Relaxed structures: P-3m1 BaMg2Bi2(10-11) on I4/mmm Ca4Sb2O(001)

2 cells of BaMg2Bi2(10-11) on 4 of Ca4Sb2O(001), with [1-210] along [010]; the film is strained by +1.1% and −3.7% in the plane and +0.7% along its normal. The learned potential PET-MAD placed the film on the substrate, for up to three pairs of terminations. DFT then relaxed up to 6 Å on each side of the interface, with the rest of the substrate held and the rest of the film rigid, and the same atoms of each slab alone.

The interface (12 Ba, 24 Bi, 48 Ca, 24 Mg, 12 O and 24 Sb atoms), relaxed in r2SCAN+rVV10:
144
Lattice="4.679 0 0 0 18.7159 0 0 0 57.6" pbc="T T F"
Ca 0 0 6.669
Ca 0 4.679 6.669
Ca 0 9.357 6.669
Ca 0 14.037 6.669
Sb 2.336 2.341 6.905
Sb 2.336 7.02 6.905
Sb 2.336 11.699 6.905
Sb 2.336 16.378 6.905
O 0 -0.002 9.138
O 0 4.677 9.138
O 0 9.356 9.138
O 0 14.035 9.138
Ca 0.001 2.338 9.196
Ca 2.338 4.676 9.195
Ca 0.001 7.017 9.196
Ca 2.338 9.355 9.195
Ca 0.001 11.696 9.196
Ca 2.338 14.034 9.195
Ca 0.001 16.375 9.196
Ca 2.338 18.713 9.195
Sb 2.339 2.339 11.463
Sb 2.339 7.019 11.463
Sb 2.339 11.697 11.463
Sb 2.339 16.376 11.463
Ca 0 0 11.885
Ca 0 4.679 11.885
Ca 0 9.358 11.885
Ca 0 14.037 11.885
Ca 2.339 2.339 14.639
Ca 2.339 7.019 14.639
Ca 2.339 11.697 14.639
Ca 2.339 16.376 14.639
Sb 0 0 15.061
Sb 0 4.679 15.061
Sb 0 9.358 15.061
Sb 0 14.037 15.061
Ca 2.339 0 17.325
Ca 0 2.339 17.325
O 2.339 2.339 17.325
Ca 2.339 4.679 17.325
Ca 0 7.019 17.325
O 2.339 7.019 17.325
Ca 2.339 9.358 17.325
Ca 0 11.697 17.325
O 2.339 11.697 17.325
Ca 2.339 14.037 17.325
Ca 0 16.376 17.325
O 2.339 16.376 17.325
Sb 0 0 19.589
Sb 0 4.679 19.589
Sb 0 9.358 19.589
Sb 0 14.037 19.589
Ca 2.339 2.339 20.011
Ca 2.339 7.019 20.011
Ca 2.339 11.697 20.011
Ca 2.339 16.376 20.011
Ca 0 0 22.765
Ca 0 4.679 22.765
Ca 0 9.358 22.765
Ca 0 14.037 22.765
Sb 2.339 2.339 23.187
Sb 2.339 7.019 23.187
Sb 2.339 11.697 23.187
Sb 2.339 16.376 23.187
O 0.005 9.353 25.307
O 4.674 18.711 25.312
Ca 0.03 2.311 25.419
Ca 2.398 4.692 25.425
Ca 0.035 7.046 25.445
Ca 2.348 9.34 25.436
Ca 4.651 11.668 25.418
Ca 2.282 14.05 25.424
Ca 4.645 16.403 25.445
Ca 2.332 18.698 25.437
O 0.062 4.682 25.507
O 4.619 14.039 25.505
Sb 2.417 2.31 27.655
Sb 2.264 11.669 27.653
Sb 2.441 7.037 27.761
Sb 2.238 16.393 27.758
Ca 0.168 4.689 27.996
Ca 4.514 14.046 27.996
Ca 0.084 9.349 28.313
Ca 4.597 18.703 28.307
Mg 3.197 2.661 30.397
Mg 1.502 12.021 30.397
Bi 0.895 4.182 31.188
Bi 3.806 13.541 31.188
Ba 3.293 6.777 31.328
Ba 1.411 16.135 31.329
Bi 3.629 0.037 31.547
Bi 1.074 9.395 31.548
Mg 1.178 1.534 32.531
Mg 3.525 10.892 32.531
Mg 1.083 4.679 34.067
Mg 3.622 14.037 34.068
Bi 3.445 6.197 34.891
Bi 1.26 15.555 34.891
Ba 1.146 8.806 35.133
Ba 3.56 18.164 35.133
Bi 1.183 2.065 35.42
Bi 3.522 11.422 35.42
Mg 3.521 3.591 36.268
Mg 1.181 12.949 36.268
Mg 3.523 6.617 37.825
Mg 1.183 15.975 37.825
Bi 1.183 8.142 38.672
Bi 3.523 17.499 38.672
Ba 1.183 1.391 38.933
Ba 3.522 10.749 38.933
Bi 3.522 3.998 39.195
Bi 1.183 13.356 39.195
Mg 1.181 5.525 40.043
Mg 3.521 14.883 40.043
Mg 1.183 8.55 41.6
Mg 3.523 17.908 41.6
Bi 1.183 0.717 42.447
Bi 3.523 10.075 42.447
Ba 3.522 3.325 42.708
Ba 1.183 12.683 42.708
Bi 1.183 5.932 42.97
Bi 3.522 15.29 42.97
Mg 3.521 7.458 43.818
Mg 1.181 16.816 43.818
Mg 1.183 1.126 45.375
Mg 3.523 10.484 45.375
Bi 3.523 2.651 46.222
Bi 1.183 12.009 46.222
Ba 1.183 5.259 46.483
Ba 3.522 14.617 46.483
Bi 3.522 7.893 46.771
Bi 1.183 17.25 46.771
Mg 3.524 0.084 47.653
Mg 1.185 9.442 47.653
Mg 3.529 3.214 49.119
Mg 1.19 12.572 49.119
Bi 1.189 4.674 50.056
Bi 3.529 14.031 50.056
Ba 3.529 7.241 50.285
Ba 1.189 16.599 50.285
Bi 3.528 0.513 50.595
Bi 1.189 9.871 50.595
Mg 1.188 2.032 50.967
Mg 3.528 11.39 50.967

The strained slab of P-3m1 BaMg2Bi2(10-11) alone (12 Ba, 24 Bi and 24 Mg atoms), relaxed in r2SCAN+rVV10:
60
Lattice="4.679 0 0 0 18.7159 0 0 0 33.6" pbc="T T F"
Mg 3.532 2.691 6.682
Mg 1.193 12.049 6.682
Bi 1.193 4.211 7.023
Bi 3.533 13.57 7.024
Ba 3.533 6.81 7.372
Ba 1.194 16.169 7.372
Bi 3.533 0.021 7.556
Bi 1.194 9.378 7.556
Mg 1.194 1.484 8.518
Mg 3.533 10.843 8.518
Mg 1.194 4.629 9.983
Mg 3.534 13.987 9.983
Bi 3.534 6.163 10.848
Bi 1.194 15.521 10.849
Ba 1.194 8.792 11.128
Ba 3.534 18.15 11.129
Bi 1.195 2.048 11.403
Bi 3.534 11.405 11.403
Mg 3.533 3.574 12.251
Mg 1.194 12.932 12.251
Mg 3.535 6.599 13.808
Mg 1.195 15.957 13.808
Bi 1.195 8.124 14.656
Bi 3.535 17.482 14.656
Ba 1.194 1.374 14.916
Ba 3.534 10.732 14.916
Bi 3.534 3.981 15.178
Bi 1.195 13.339 15.178
Mg 1.194 5.508 16.026
Mg 3.533 14.866 16.026
Mg 1.195 8.533 17.583
Mg 3.535 17.891 17.583
Bi 1.195 0.7 18.431
Bi 3.535 10.058 18.431
Ba 3.534 3.308 18.691
Ba 1.194 12.666 18.691
Bi 1.195 5.915 18.953
Bi 3.534 15.273 18.953
Mg 3.533 7.441 19.801
Mg 1.194 16.799 19.801
Mg 1.195 1.109 21.358
Mg 3.535 10.467 21.358
Bi 3.535 2.634 22.206
Bi 1.195 11.992 22.206
Ba 1.194 5.242 22.466
Ba 3.534 14.6 22.466
Bi 3.534 7.875 22.754
Bi 1.195 17.233 22.754
Mg 3.536 0.067 23.636
Mg 1.197 9.425 23.636
Mg 3.541 3.197 25.103
Mg 1.202 12.555 25.103
Bi 1.201 4.657 26.039
Bi 3.541 14.014 26.039
Ba 3.541 7.224 26.269
Ba 1.201 16.582 26.269
Bi 3.54 0.496 26.578
Bi 1.201 9.854 26.578
Mg 1.2 2.015 26.95
Mg 3.54 11.373 26.95
